Relaxed structures from a DFT study of CoCp(CO)2 adsorbed on bare Cu2O(111)

They can include metastable forms and reference structures, such as a clean host or a free molecule. Learned potentials proposed many of the starting structures, and made any amorphous part.

A slab (7 C, 1 Co, 64 Cu, 5 H and 34 O atoms), relaxed in r2SCAN+rVV10 with the first 48 atoms held:
111
Lattice="11.9648 0 0 -5.9824 10.3618 0 0 0 30" pbc="T T F"
O 3.5 1.739 5
O 9.482 1.739 5
O 0.509 6.92 5
O 6.491 6.92 5
Cu -1.04 2.603 5.627
Cu 4.942 2.603 5.627
Cu -4.031 7.784 5.627
Cu 1.951 7.784 5.627
Cu 3.378 0.077 5.687
Cu 9.361 0.077 5.687
Cu 2.124 2.662 5.716
Cu 8.107 2.662 5.716
Cu 0.387 5.258 5.687
Cu 6.369 5.258 5.687
Cu -0.867 7.843 5.716
Cu 5.116 7.843 5.716
O 0.505 3.472 6.111
O 6.487 3.472 6.111
O -2.486 8.653 6.111
O 3.496 8.653 6.111
Cu -2.011 4.684 6.224
Cu 3.971 4.684 6.224
Cu -5.002 9.865 6.224
Cu 0.98 9.865 6.224
O -0.15 0.395 7.472
O 5.833 0.395 7.472
O -3.141 5.576 7.472
O 2.841 5.576 7.472
Cu 0.05 3.676 7.914
Cu 6.032 3.676 7.914
Cu -2.941 8.857 7.914
Cu 3.041 8.857 7.914
Cu 1.334 1.229 8.211
Cu 4.325 1.218 8.158
Cu 7.316 1.229 8.211
Cu 10.307 1.218 8.158
Cu -1.658 6.41 8.211
Cu 1.334 6.399 8.158
Cu 4.325 6.41 8.211
Cu 7.316 6.399 8.158
Cu 2.772 3.872 8.253
Cu 8.754 3.872 8.253
Cu -0.219 9.053 8.253
Cu 5.763 9.053 8.253
O 2.842 2.11 8.836
O 8.824 2.11 8.836
O -0.149 7.291 8.836
O 5.833 7.291 8.836
O -0.301 3.819 9.74
O 5.634 3.76 9.732
O 2.809 8.919 9.749
O -3.247 9.154 9.725
Cu 7.14 4.709 10.265
Cu -1.791 4.757 10.35
Cu -1.65 9.912 10.306
Cu 5.772 2.045 10.421
Cu -3.334 7.425 10.382
Cu -4.739 9.967 10.438
Cu -0.293 2.112 10.497
Cu 4.182 4.622 10.518
Cu 1.18 4.677 10.461
Cu 2.857 7.222 10.485
Cu 1.354 9.79 10.468
Cu 4.28 9.777 10.507
Cu 5.753 7.036 10.645
Cu -0.534 7.291 10.635
Cu 8.764 1.904 10.66
Cu 2.668 2.178 10.656
O 8.626 5.655 10.876
O 5.857 0.32 11.085
O 11.711 0.38 11.179
O 2.679 5.503 11.19
O 5.755 6.776 12.447
O -1.041 7.313 12.407
O 8.732 1.654 12.484
O 2.521 2.271 12.486
Cu 8.435 4.647 12.472
Cu 4.264 8.05 12.618
Cu 2.95 10.083 12.606
Cu 4.798 0.227 12.683
Cu 10.074 2.878 12.813
Cu 0.938 3.158 12.779
Cu 5.915 4.987 12.842
Cu -0.845 5.526 12.834
Cu 2.327 6.291 12.804
Cu 7.232 2.59 12.943
Cu 4.248 2.74 12.897
Cu 7.001 8.074 12.858
Cu 2.399 0.516 13
Cu -2.415 8.415 12.962
Cu 5.377 10.209 12.986
Cu 0.19 8.418 13.182
O -0.55 3.877 13.487
O 5.767 3.359 13.62
O -3.852 9.245 13.692
O 1.604 9.309 14.02
H -0.265 1.325 14.436
O 2.188 7.192 14.407
C 2.524 8.436 14.367
H 9.031 1.319 14.915
Co 4.207 9.066 14.954
C 11.157 0.601 15.056
C 4.819 7.457 15.077
O 5.224 6.414 15.333
C 9.764 0.702 15.412
H -5.16 9.725 15.942
C 5.774 10.047 15.974
C 3.542 10.23 16.534
C 4.767 9.6 16.878
H 2.588 10.083 17.016
H 4.909 8.88 17.669

A slab (7 C, 1 Co, 64 Cu, 5 H and 34 O atoms), relaxed in r2SCAN+rVV10 with the first 48 atoms held:
111
Lattice="11.9648 0 0 -5.9824 10.3618 0 0 0 30" pbc="T T F"
O 3.5 1.739 5
O 9.482 1.739 5
O 0.509 6.92 5
O 6.491 6.92 5
Cu -1.04 2.603 5.627
Cu 4.942 2.603 5.627
Cu -4.031 7.784 5.627
Cu 1.951 7.784 5.627
Cu 3.378 0.077 5.687
Cu 9.361 0.077 5.687
Cu 2.124 2.662 5.716
Cu 8.107 2.662 5.716
Cu 0.387 5.258 5.687
Cu 6.369 5.258 5.687
Cu -0.867 7.843 5.716
Cu 5.116 7.843 5.716
O 0.505 3.472 6.111
O 6.487 3.472 6.111
O -2.486 8.653 6.111
O 3.496 8.653 6.111
Cu -2.011 4.684 6.224
Cu 3.971 4.684 6.224
Cu -5.002 9.865 6.224
Cu 0.98 9.865 6.224
O -0.15 0.395 7.472
O 5.833 0.395 7.472
O -3.141 5.576 7.472
O 2.841 5.576 7.472
Cu 0.05 3.676 7.914
Cu 6.032 3.676 7.914
Cu -2.941 8.857 7.914
Cu 3.041 8.857 7.914
Cu 1.334 1.229 8.211
Cu 4.325 1.218 8.158
Cu 7.316 1.229 8.211
Cu 10.307 1.218 8.158
Cu -1.658 6.41 8.211
Cu 1.334 6.399 8.158
Cu 4.325 6.41 8.211
Cu 7.316 6.399 8.158
Cu 2.772 3.872 8.253
Cu 8.754 3.872 8.253
Cu -0.219 9.053 8.253
Cu 5.763 9.053 8.253
O 2.842 2.11 8.836
O 8.824 2.11 8.836
O -0.149 7.291 8.836
O 5.833 7.291 8.836
O 5.725 3.947 9.729
O 2.683 8.766 9.741
O -3.206 9.092 9.745
O -0.134 3.757 9.764
Cu -1.642 4.722 10.261
Cu 7.256 4.81 10.338
Cu -4.8 9.857 10.315
Cu 1.284 9.855 10.292
Cu -0.261 2.008 10.382
Cu 5.795 2.219 10.406
Cu -3.156 7.368 10.424
Cu 4.157 9.658 10.425
Cu -1.694 9.979 10.357
Cu 1.338 4.553 10.6
Cu 4.236 4.709 10.561
Cu 2.722 7.081 10.552
Cu 8.76 1.812 10.654
Cu 2.935 2.122 10.667
Cu -0.236 7.017 10.653
Cu 5.891 7.33 10.661
O 11.585 0.27 11.023
O 5.819 0.466 10.979
O -3.147 5.606 10.959
O 2.752 5.432 11.439
Cu 9.041 4.347 12.352
Cu -0.012 9.643 12.446
O 8.682 1.433 12.474
O 3.074 2.12 12.507
O -0.388 6.648 12.469
O 5.977 7.388 12.494
Cu 0.673 0.318 12.601
Cu 4.646 3.076 12.738
Cu 6.055 5.543 12.719
Cu 7.384 2.683 12.836
Cu -0.453 4.809 12.761
Cu 4.235 7.911 12.812
Cu 3.07 0.325 12.938
Cu 10.23 2.329 12.931
Cu 1.348 2.659 12.892
Cu 1.151 7.586 12.899
Cu -1.676 7.911 12.858
Cu -4.448 8.33 12.873
Cu 2.525 10.011 12.883
Cu 3.398 5.428 13.268
O 6.15 3.857 13.38
O -0.263 3.169 13.531
O 2.642 8.345 13.568
O -2.918 9.001 13.566
H 0.199 6.121 14.777
C 4.187 5.709 15.081
O 5.169 6.278 15.347
C 3.334 3.264 15.437
O 3.744 2.194 15.515
Co 2.702 4.87 15.552
C 0.793 5.786 15.613
H 0.133 3.69 15.875
H 2.084 7.562 16.022
C 0.74 4.516 16.212
C 1.782 6.563 16.299
C 1.688 4.509 17.301
C 2.303 5.781 17.372
H 1.896 3.667 17.944
H 3.074 6.082 18.064

A slab (64 Cu and 32 O atoms), relaxed in r2SCAN+rVV10 with the first 48 atoms held:
96
Lattice="11.9648 0 0 -5.9824 10.3618 0 0 0 26" pbc="T T F"
O 3.5 1.739 5
O 9.482 1.739 5
O 0.509 6.92 5
O 6.491 6.92 5
Cu -1.04 2.603 5.627
Cu 4.942 2.603 5.627
Cu -4.031 7.784 5.627
Cu 1.951 7.784 5.627
Cu 3.378 0.077 5.687
Cu 9.361 0.077 5.687
Cu 2.124 2.662 5.716
Cu 8.107 2.662 5.716
Cu 0.387 5.258 5.687
Cu 6.369 5.258 5.687
Cu -0.867 7.843 5.716
Cu 5.116 7.843 5.716
O 0.505 3.472 6.111
O 6.487 3.472 6.111
O -2.486 8.653 6.111
O 3.496 8.653 6.111
Cu -2.011 4.684 6.224
Cu 3.971 4.684 6.224
Cu -5.002 9.865 6.224
Cu 0.98 9.865 6.224
O -0.15 0.395 7.472
O 5.833 0.395 7.472
O -3.141 5.576 7.472
O 2.841 5.576 7.472
Cu 0.05 3.676 7.914
Cu 6.032 3.676 7.914
Cu -2.941 8.857 7.914
Cu 3.041 8.857 7.914
Cu 1.334 1.229 8.211
Cu 4.325 1.218 8.158
Cu 7.316 1.229 8.211
Cu 10.307 1.218 8.158
Cu -1.658 6.41 8.211
Cu 1.334 6.399 8.158
Cu 4.325 6.41 8.211
Cu 7.316 6.399 8.158
Cu 2.772 3.872 8.253
Cu 8.754 3.872 8.253
Cu -0.219 9.053 8.253
Cu 5.763 9.053 8.253
O 2.842 2.11 8.836
O 8.824 2.11 8.836
O -0.149 7.291 8.836
O 5.833 7.291 8.836
O 5.731 3.764 9.745
O -0.354 3.953 9.704
O -3.265 9.154 9.725
O 2.815 8.834 9.757
Cu 7.191 4.769 10.298
Cu 2.84 7.04 10.261
Cu 4.264 9.839 10.344
Cu -1.661 9.896 10.297
Cu 5.833 2.027 10.392
Cu -0.318 2.24 10.402
Cu -1.814 4.883 10.369
Cu -3.301 7.451 10.429
Cu -4.76 10.016 10.38
Cu 4.256 4.586 10.507
Cu 1.179 4.675 10.451
Cu 1.34 9.695 10.46
Cu 8.762 1.807 10.664
Cu 2.648 2.2 10.665
Cu 5.839 7.115 10.673
Cu -0.438 7.371 10.657
O 5.867 0.291 11.042
O 11.665 0.499 10.995
O 8.629 5.72 11.025
O 2.726 5.378 11.182
Cu 8.476 4.476 12.441
O 8.77 1.433 12.502
O 2.461 2.36 12.503
O 5.954 6.915 12.517
O -0.749 7.513 12.486
Cu 4.775 0.464 12.58
Cu 2.521 6.53 12.613
Cu 0.829 3.179 12.747
Cu 5.502 9.996 12.657
Cu 10.061 2.721 12.844
Cu 4.216 2.852 12.823
Cu 5.988 5.081 12.824
Cu -0.719 5.668 12.762
Cu 7.26 2.442 12.896
Cu 0.903 8.247 12.867
Cu 2.894 9.974 12.868
Cu 2.409 0.609 13.043
Cu 4.44 7.861 13.017
Cu 7.145 8.215 13.014
Cu -2.181 8.546 12.982
O -0.69 3.953 13.34
O 5.824 3.385 13.438
O 2.674 8.244 13.516
O -3.619 9.325 13.752
